Relaxed structures: Ibam Ba2ZnAs2(010) on Fm-3m ZrO2(111)

1 cell of Ba2ZnAs2(010) on 4 of ZrO2(111), with [001] along [1-21]; the film is strained by +4.4% and −4.9% in the plane and −0.2% along its normal. The learned potential PET-MAD placed the film on the substrate, for up to three pairs of terminations. DFT then relaxed up to 6 Å on each side of the interface, with the rest of the substrate held and the rest of the film rigid, and the same atoms of each slab alone.

The interface (16 As, 16 Ba, 56 O, 8 Zn and 28 Zr atoms), relaxed in r2SCAN+rVV10:
124
Lattice="0 6.2226 0 -7.1852 0 0 0 0 60.48" pbc="T T F"
O -7.182 2.074 7.29
O -3.59 2.074 7.29
O -5.386 5.186 7.29
O -1.793 5.186 7.29
Zr -5.391 3.103 8.084
Zr -1.798 3.103 8.084
Zr -3.594 6.214 8.084
Zr -0.002 6.214 8.084
O -5.387 1.035 8.824
O -1.794 1.035 8.824
O -7.183 4.146 8.824
O -3.591 4.146 8.824
O -5.388 3.109 10.231
O -1.796 3.109 10.231
O -7.184 6.221 10.231
O -3.592 6.221 10.231
Zr -5.393 1.035 10.977
Zr -1.801 1.035 10.977
Zr -3.597 4.146 10.977
Zr -0.004 4.146 10.977
O -7.184 2.072 11.706
O -3.592 2.072 11.706
O -5.388 5.184 11.706
O -1.796 5.184 11.706
O -5.389 1.037 13.176
O -1.796 1.037 13.176
O -3.593 4.148 13.176
O 0 4.148 13.176
Zr -3.593 2.074 13.909
Zr 0 2.074 13.909
Zr -5.389 5.186 13.909
Zr -1.796 5.186 13.909
O -3.593 0 14.643
O 0 0 14.643
O -5.389 3.111 14.643
O -1.796 3.111 14.643
O -3.593 2.074 16.109
O 0 2.074 16.109
O -5.389 5.186 16.109
O -1.796 5.186 16.109
Zr -3.593 0 16.843
Zr 0 0 16.843
Zr -5.389 3.111 16.843
Zr -1.796 3.111 16.843
O -5.389 1.037 17.576
O -1.796 1.037 17.576
O -3.593 4.148 17.576
O 0 4.148 17.576
O -3.593 0 19.043
O 0 0 19.043
O -5.389 3.111 19.043
O -1.796 3.111 19.043
Zr -5.389 1.037 19.776
Zr -1.796 1.037 19.776
Zr -3.593 4.148 19.776
Zr 0 4.148 19.776
O -3.593 2.074 20.509
O 0 2.074 20.509
O -5.389 5.186 20.509
O -1.796 5.186 20.509
O -3.607 4.056 21.923
O -1.728 1.134 22.046
O -5.455 1.157 22.031
O -7.158 4.08 21.955
Zr -7.172 2.143 22.66
Zr -5.328 5.161 22.73
Zr -1.867 5.236 22.714
Zr -3.619 2.061 22.755
O -3.617 6.198 23.106
O -7.168 6.056 23.438
O -1.87 3.254 23.524
O -5.283 3.239 23.645
O 0 2.041 24.752
O -3.54 1.822 24.96
O -1.964 5.489 24.985
O -5.246 5.371 25.075
Zr -0.021 0.05 25.459
Zr -1.766 3.084 25.546
Zr -5.39 3.132 25.795
Zr -3.631 0.053 26.117
O -0.075 4.196 26.266
O -3.525 3.959 26.481
O -5.546 1.179 26.573
O -1.517 1.322 26.667
Ba -6.885 0.29 28.82
Ba -2.415 3.256 28.873
As -3.311 0.15 29.073
As -6.059 3.343 29.211
Zn -4.699 1.785 30.634
Zn -4.685 4.87 30.61
As -6.072 0.217 32.112
As -3.189 3.306 32.061
Ba -2.473 0.199 32.468
Ba -6.901 3.336 32.478
Ba -6.059 0.224 35.476
Ba -3.312 3.322 35.473
As -2.512 0.201 35.872
As -6.862 3.343 35.867
Zn -1.093 1.774 37.324
Zn -1.091 4.883 37.338
As -6.853 0.231 38.786
As -2.512 3.314 38.788
Ba -3.313 0.214 39.182
Ba -6.055 3.332 39.185
Ba -6.904 0.211 42.177
Ba -2.467 3.335 42.18
As -3.269 0.232 42.571
As -6.105 3.312 42.575
Zn -4.683 1.771 44.042
Zn -4.685 4.885 44.028
As -6.104 0.203 45.492
As -3.261 3.342 45.489
Ba -2.462 0.221 45.889
Ba -6.906 3.325 45.886
Ba -3.394 3.33 48.842
Ba -6.003 0.216 48.851
As -2.567 0.216 49.259
As -6.833 3.325 49.256
Zn -1.108 1.775 50.611
Zn -1.106 4.884 50.611
As -6.876 0.215 52.099
As -2.522 3.328 52.097
Ba -3.114 0.217 52.588
Ba -6.282 3.327 52.592

The strained slab of Ibam Ba2ZnAs2(010) alone (16 As, 16 Ba and 8 Zn atoms), relaxed in r2SCAN+rVV10:
40
Lattice="0 6.2226 0 -7.1852 0 0 0 0 38.4" pbc="T T F"
Ba -6.597 1.01 7.329
Ba -2.446 4.12 7.327
As -3.072 1.01 7.751
As -5.965 4.122 7.75
Zn -4.519 2.564 9.214
Zn -4.518 5.678 9.214
As -5.97 1.013 10.611
As -3.067 4.122 10.61
Ba -2.242 1.012 10.992
Ba -6.792 4.127 10.991
Ba -5.885 1.047 13.993
Ba -3.137 4.145 13.99
As -2.337 1.024 14.389
As -6.687 4.166 14.384
Zn -0.918 2.597 15.841
Zn -0.916 5.705 15.855
As -6.679 1.053 17.302
As -2.337 4.136 17.305
Ba -3.139 1.036 17.699
Ba -5.88 4.155 17.702
Ba -6.73 1.034 20.694
Ba -2.292 4.158 20.697
As -3.095 1.055 21.088
As -5.93 4.135 21.092
Zn -4.511 5.708 22.544
Zn -4.509 2.594 22.559
As -5.929 1.025 24.008
As -3.086 4.165 24.006
Ba -2.287 1.044 24.406
Ba -6.731 4.148 24.403
Ba -5.829 1.039 27.368
Ba -3.219 4.153 27.359
As -2.392 1.039 27.776
As -6.658 4.148 27.773
Zn -0.933 2.598 29.128
Zn -0.932 5.706 29.127
As -6.701 1.038 30.616
As -2.347 4.151 30.614
Ba -2.94 1.04 31.105
Ba -6.108 4.149 31.108
